Relaxed surfaces of Hg3Pd3Ga3Ir8Al6Cd (Pmm2)

Miller indices refer to the conventional cell with roughly a = 3.0 Å, b = 3.0 Å, c = 40.7 Å. A slab's termination, or an adsorbate's site, needn't be the most stable one. Unless it was free, the lattice is the bulk crystal's, which may come from another functional.

A (001) slab (6 Al, 1 Cd, 3 Ga, 3 Hg, 8 Ir and 3 Pd atoms), relaxed in r2SCAN with the first 19 atoms held:
24
Lattice="2.9866 0 0 0 2.9883 0 0 0 52.3828" pbc="T T F"
Pd 1.493 1.494 11.886
Cd 0 0 13.761
Pd 1.493 1.494 15.775
Ga 0 0 17.277
Ir 1.493 1.494 18.9
Ga 0 0 20.413
Ir 1.493 1.494 21.992
Al 0 0 23.469
Ir 1.493 1.494 24.99
Al 0 0 26.479
Ir 1.493 1.494 27.986
Al 0 0 29.483
Ir 1.493 1.494 30.983
Al 0 0 32.486
Ir 1.493 1.494 33.98
Al 0 0 35.493
Ir 1.493 1.494 36.978
Al 0 0 38.511
Ir 1.493 1.494 39.992
Hg 0 1.494 7.024
Hg 0 0 9.906
Ga 0 0 41.619
Pd 1.493 1.494 43.116
Hg 0 0 45.313

A (001) slab (6 Al, 1 Cd, 3 Ga, 3 Hg, 8 Ir and 3 Pd atoms), relaxed in r2SCAN with the first 19 atoms held:
24
Lattice="2.9866 0 0 0 2.9883 0 0 0 52.3405" pbc="T T F"
Pd 1.493 1.494 13.049
Ga 0 0 14.551
Ir 1.493 1.494 16.173
Ga 0 0 17.686
Ir 1.493 1.494 19.265
Al 0 0 20.742
Ir 1.493 1.494 22.263
Al 0 0 23.752
Ir 1.493 1.494 25.26
Al 0 0 26.757
Ir 1.493 1.494 28.257
Al 0 0 29.759
Ir 1.493 1.494 31.253
Al 0 0 32.766
Ir 1.493 1.494 34.251
Al 0 0 35.785
Ir 1.493 1.494 37.266
Ga 0 0 38.873
Pd 1.493 1.494 40.341
Hg 0 0 7.175
Pd 1.493 1.494 9.155
Cd 0 0 11.035
Hg 0 0 42.499
Hg 0 1.494 45.337

A (113) slab (30 Al, 5 Cd, 15 Ga, 15 Hg, 40 Ir and 15 Pd atoms), relaxed in r2SCAN with the first 62 atoms held:
120
Lattice="4.2249 0 0 2.1089 41.1775 0 0 0 28.1582" pbc="T T F"
Ir 2.11 18.223 11.597
Al 2.109 31.908 11.591
Pd 4.224 4.95 11.668
Al 4.223 19.694 11.826
Ir 4.221 33.371 11.819
Hg 3.168 0.147 11.989
Cd 2.111 6.802 11.956
Ir 2.11 21.184 12.058
Ga 2.109 34.96 12.066
Pd 4.224 8.793 12.266
Al 4.223 22.663 12.289
Pd 4.221 36.41 12.292
Ga 2.111 10.277 12.497
Ir 2.11 24.145 12.519
Hg 2.109 38.51 12.619
Ir 4.224 11.88 12.747
Al 4.223 25.629 12.751
Ga 2.111 13.375 12.98
Ir 2.11 27.105 12.981
Ir 4.224 14.935 13.223
Al 4.223 28.601 13.214
Ir 2.11 30.068 13.442
Hg 4.225 2.679 13.452
Al 2.111 16.395 13.45
Ir 4.224 17.898 13.684
Al 4.223 31.583 13.678
Pd 2.112 4.625 13.755
Al 2.111 19.369 13.914
Ir 2.11 33.046 13.906
Cd 4.225 6.477 14.043
Ir 4.224 20.858 14.146
Hg 3.166 41 14.076
Ga 4.223 34.634 14.153
Pd 2.112 8.467 14.353
Al 2.111 22.338 14.376
Pd 2.11 36.085 14.379
Ga 4.225 9.952 14.585
Ir 4.224 23.819 14.607
Hg 4.223 38.185 14.706
Ir 2.112 11.555 14.834
Al 2.111 25.304 14.838
Ga 4.225 13.05 15.067
Ir 4.224 26.78 15.068
Ir 2.112 14.61 15.31
Al 2.111 28.276 15.301
Hg 2.114 2.354 15.539
Al 4.225 16.07 15.538
Ir 4.224 29.743 15.529
Pd 4.226 4.3 15.842
Ir 2.112 17.573 15.772
Al 2.111 31.258 15.765
Al 4.225 19.044 16.001
Ir 4.224 32.721 15.993
Cd 2.114 6.152 16.131
Ir 2.112 20.533 16.233
Ga 2.111 34.309 16.241
Hg 5.279 40.675 16.163
Pd 4.226 8.142 16.441
Al 4.225 22.012 16.463
Pd 4.224 35.76 16.466
Ga 2.114 9.626 16.672
Ir 2.112 23.494 16.694
Hg 2.111 4.833 6.554
Pd 4.223 6.215 7.55
Cd 2.111 8.014 7.622
Pd 4.224 9.793 8.142
Ga 2.111 11.384 8.084
Ga 2.111 14.219 8.454
Ir 4.223 12.681 8.677
Hg 4.23 3.724 9.019
Ir 4.223 15.558 9.138
Al 2.111 17.062 9.166
Pd 2.114 5.499 9.521
Ir 4.223 18.536 9.592
Al 2.11 20.057 9.616
Cd 4.223 7.39 9.906
Ir 4.223 21.5 10.064
Al 2.11 23.024 10.069
Pd 2.111 9.292 10.196
Ga 4.223 10.781 10.403
Ir 4.222 24.466 10.526
Al 2.11 25.987 10.527
Ir 2.111 12.244 10.745
Ga 4.223 13.768 10.894
Ir 4.222 27.436 10.989
Al 2.11 28.944 10.99
Hg 2.121 3.006 11.178
Ir 2.111 15.273 11.193
Al 4.223 16.744 11.331
Ir 4.222 30.401 11.453
Ir 4.224 11.235 16.794
Al 4.225 24.942 16.96
Hg 2.063 37.721 16.993
Ir 2.112 26.436 17.106
Ir 4.225 14.217 17.286
Al 4.225 27.886 17.401
Ga 2.111 12.672 17.459
Ir 2.112 29.382 17.555
Al 2.112 15.678 17.737
Ir 4.225 17.208 17.757
Al 4.226 30.839 17.846
Ir 2.114 32.336 18.017
Al 2.112 18.673 18.21
Ir 4.224 20.192 18.221
Ga 4.23 33.767 18.423
Hg 3.642 39.873 18.494
Pd 2.123 35.214 18.59
Al 2.112 21.637 18.687
Ir 4.225 23.137 18.699
Ir 4.224 26.084 19.149
Al 2.112 24.582 19.153
Hg 4.247 37.005 19.422
Al 2.111 27.513 19.585
Ir 4.224 29.004 19.586
Al 2.111 30.371 20.046
Ir 4.222 31.838 20.087
Ga 2.108 33.004 20.828
Pd 4.22 34.529 20.807
Hg 1.998 38.836 20.984
Hg 2.121 35.962 21.947

A (111) slab (30 Al, 5 Cd, 15 Ga, 15 Hg, 40 Ir and 15 Pd atoms), relaxed in r2SCAN with the first 45 atoms held:
120
Lattice="4.2249 0 0 2.1113 40.7417 0 0 0 24.8235" pbc="T T F"
Al 2.111 31.373 10.478
Ir 4.224 32.852 10.555
Ga 2.111 34.457 10.639
Pd 4.224 35.923 10.715
Hg 2.111 38.046 10.825
Hg 4.225 2.707 11.105
Pd 2.112 4.674 11.208
Cd 4.225 6.547 11.305
Pd 2.112 8.558 11.409
Ga 4.225 10.058 11.487
Ir 2.112 11.679 11.571
Ga 4.225 13.19 11.65
Ir 2.112 14.767 11.732
Al 4.225 16.242 11.808
Ir 2.112 17.76 11.887
Al 4.225 19.248 11.964
Ir 2.112 20.753 12.042
Hg 3.168 40.672 12.019
Al 4.225 22.248 12.12
Ir 2.112 23.746 12.198
Al 4.225 25.246 12.276
Ir 2.112 26.738 12.353
Al 4.225 28.249 12.432
Ir 2.112 29.732 12.509
Al 4.225 31.264 12.588
Ir 2.112 32.743 12.665
Ga 4.225 34.348 12.748
Pd 2.112 35.813 12.824
Hg 4.225 37.936 12.934
Hg 2.114 2.598 13.215
Pd 4.226 4.565 13.317
Cd 2.114 6.437 13.414
Pd 4.226 8.449 13.519
Ga 2.114 9.948 13.597
Ir 4.226 11.569 13.681
Ga 2.114 13.08 13.759
Ir 4.226 14.657 13.841
Al 2.114 16.132 13.918
Ir 4.226 17.651 13.997
Al 2.114 19.138 14.074
Hg 5.282 40.562 14.128
Ir 4.226 20.643 14.152
Al 2.114 22.138 14.23
Ir 4.226 23.636 14.307
Al 2.114 25.137 14.385
Ga 4.225 13.588 7.044
Ga 4.225 10.674 7.081
Pd 2.113 9.205 7.299
Ir 2.112 12.11 7.463
Al 4.225 16.473 7.491
Ir 2.113 14.979 7.609
Al 4.225 19.491 7.632
Ir 2.113 17.976 7.759
Al 4.225 22.479 7.769
Ir 2.113 20.976 7.912
Al 4.226 25.458 7.931
Ir 2.113 23.954 8.065
Al 4.226 28.45 8.1
Ga 4.236 34.156 8.094
Ir 2.114 26.944 8.23
Al 4.228 31.373 8.231
Hg 4.293 37.449 8.152
Hg 2.357 39.648 8.293
Hg 2.108 3.429 8.357
Ir 2.115 29.925 8.402
Ir 2.117 32.836 8.517
Pd 2.14 35.642 8.486
Cd 2.112 6.82 8.923
Pd 4.23 4.921 9.225
Pd 4.224 8.713 9.3
Ga 2.113 10.323 9.395
Hg 2.461 0.694 9.467
Ir 4.225 11.806 9.553
Ga 2.114 13.374 9.55
Ir 4.226 14.896 9.685
Al 2.113 16.376 9.669
Ir 4.226 17.88 9.823
Al 2.113 19.372 9.82
Ir 4.225 20.864 9.98
Al 2.113 22.362 9.976
Ir 4.225 23.851 10.135
Al 2.113 25.348 10.132
Ir 4.225 26.84 10.291
Al 2.113 28.343 10.301
Ir 4.225 29.835 10.454
Ir 4.225 26.618 14.414
Al 2.112 28.103 14.557
Ir 4.223 29.596 14.565
Al 2.11 31.087 14.697
Ir 4.221 32.588 14.712
Ga 2.105 34.068 14.924
Pd 4.21 35.561 14.958
Pd 2.096 4.463 15.325
Hg 2.099 37.649 15.266
Hg 4.227 2.309 15.382
Cd 4.217 6.54 15.528
Pd 2.108 8.544 15.648
Ir 2.113 11.541 15.702
Ir 2.113 14.498 15.849
Ga 4.224 10.078 15.956
Ir 2.113 17.514 16.01
Al 4.225 15.992 16.139
Ga 4.225 13.022 16.221
Ir 2.113 20.525 16.167
Al 4.225 19.011 16.309
Ir 2.113 23.514 16.324
Al 4.226 22.015 16.476
Ir 2.111 26.49 16.47
Al 4.224 24.994 16.627
Ir 2.11 29.459 16.621
Al 4.223 27.965 16.766
Ir 2.104 32.356 16.813
Hg 3.591 40.07 16.76
Al 4.22 30.88 16.928
Pd 2.09 35.161 17.143
Pd 4.208 4.396 17.223
Ga 4.214 33.597 17.398
Cd 2.102 6.19 17.533
Hg 4.209 36.969 17.579
Hg 2.096 2.579 17.686

A (112) slab (30 Al, 5 Cd, 15 Ga, 15 Hg, 40 Ir and 15 Pd atoms), relaxed in r2SCAN with the first 43 atoms held:
120
Lattice="4.2249 0 0 -0.0024 40.9056 0 0 0 24.73" pbc="T T F"
Ir 4.224 11.85 10.454
Ir 2.11 33.048 10.531
Ga 2.111 13.355 10.61
Ga -0.002 34.646 10.697
Ir -0.001 14.926 10.773
Pd 2.11 36.106 10.849
Al 2.111 16.395 10.926
Ir -0.001 17.907 11.083
Hg -0.002 38.221 11.068
Al 2.111 19.389 11.237
Ir -0.001 20.888 11.392
Al 2.111 22.377 11.547
Hg 0 2.697 11.627
Ir -0.001 23.869 11.702
Pd 2.112 4.656 11.831
Al 2.111 25.363 11.857
Cd 0 6.52 12.024
Ir -0.001 26.849 12.011
Pd 2.112 8.524 12.232
Al 2.111 28.354 12.168
Ir -0.001 29.831 12.321
Ga 0 10.018 12.387
Hg 1.054 40.781 12.396
Al 2.111 31.356 12.479
Ir 2.112 11.632 12.555
Ir -0.001 32.83 12.632
Ga 0 13.137 12.711
Ga 2.111 34.428 12.798
Ir 2.112 14.707 12.874
Pd -0.001 35.888 12.95
Al 0 16.176 13.027
Ir 2.112 17.689 13.184
Hg 2.111 38.002 13.169
Al 0 19.17 13.338
Ir 2.112 20.67 13.493
Al 0 22.159 13.648
Hg 2.114 2.478 13.728
Ir 2.112 23.65 13.803
Pd 0.001 4.437 13.932
Al 0 25.145 13.958
Cd 2.114 6.302 14.125
Ir 2.112 26.631 14.112
Al 0 28.136 14.269
Hg 4.222 4.285 6.711
Ir 0.001 21.538 7.342
Al 2.113 22.875 7.314
Cd 4.224 7.484 7.64
Ir 0 24.367 7.626
Al 2.113 25.859 7.553
Pd 2.111 5.673 7.687
Al 2.113 28.794 7.838
Ga 0 10.884 7.881
Ir 0 27.298 7.911
Pd 2.112 9.294 8.042
Ga 0 13.725 8.12
Al 2.116 31.685 8.136
Ga 2.123 34.474 8.147
Ir 0.002 30.235 8.224
Hg 2.169 37.707 8.309
Ir 2.112 12.206 8.417
Ir 0.005 33.12 8.497
Hg 0.158 39.8 8.515
Pd 0.023 35.919 8.592
Al -0.001 16.573 8.711
Ir 2.112 15.085 8.766
Al -0.001 19.586 8.985
Ir 2.111 18.075 9.066
Hg 2.105 3.303 9.216
Ir 2.112 21.072 9.322
Al -0.001 22.608 9.469
Pd 0.002 5.076 9.692
Ir 2.112 24.115 9.655
Al -0.001 25.611 9.75
Hg 2.378 0.545 9.826
Cd 2.114 6.995 9.955
Ir 2.112 27.077 9.969
Al -0.001 28.569 10.048
Pd 0 8.895 10.135
Ga 2.112 10.388 10.256
Ir 2.112 30.04 10.275
Al -0.002 31.55 10.381
Pd 0.001 8.365 14.333
Ir 2.111 29.595 14.367
Ga 2.113 9.894 14.5
Ir 0 11.417 14.564
Al 4.222 31.071 14.58
Ir 2.108 32.562 14.671
Ga 2.112 12.933 14.801
Ir 0 14.489 14.91
Hg 3.572 40.765 14.865
Ga 4.217 34.01 14.973
Al 2.112 15.929 15.131
Pd 2.096 35.484 15.083
Ir 0 17.457 15.205
Hg 4.176 37.437 15.5
Al 2.112 19.034 15.606
Ir -0.001 20.458 15.575
Ir -0.001 23.407 15.814
Pd 2.11 4.336 15.907
Al 2.112 21.912 15.928
Ir -0.001 26.4 16.114
Al 2.111 24.892 16.172
Hg 0.007 2.575 16.278
Cd 0 6.258 16.294
Pd 2.113 8.28 16.362
Ir 4.222 29.34 16.42
Al 2.11 27.862 16.493
Ir 2.112 11.27 16.646
Ga 0 9.849 16.84
Al 2.107 30.732 16.811
Ir 4.218 32.198 16.767
Hg 1.641 39.559 16.869
Ir 2.112 14.15 16.954
Ir 2.112 17.139 17.244
Ga 0 12.691 17.292
Al 0 15.604 17.315
Pd 4.205 34.961 17.269
Al 0 18.636 17.408
Ga 2.103 33.409 17.423
Hg 2.093 36.681 17.893
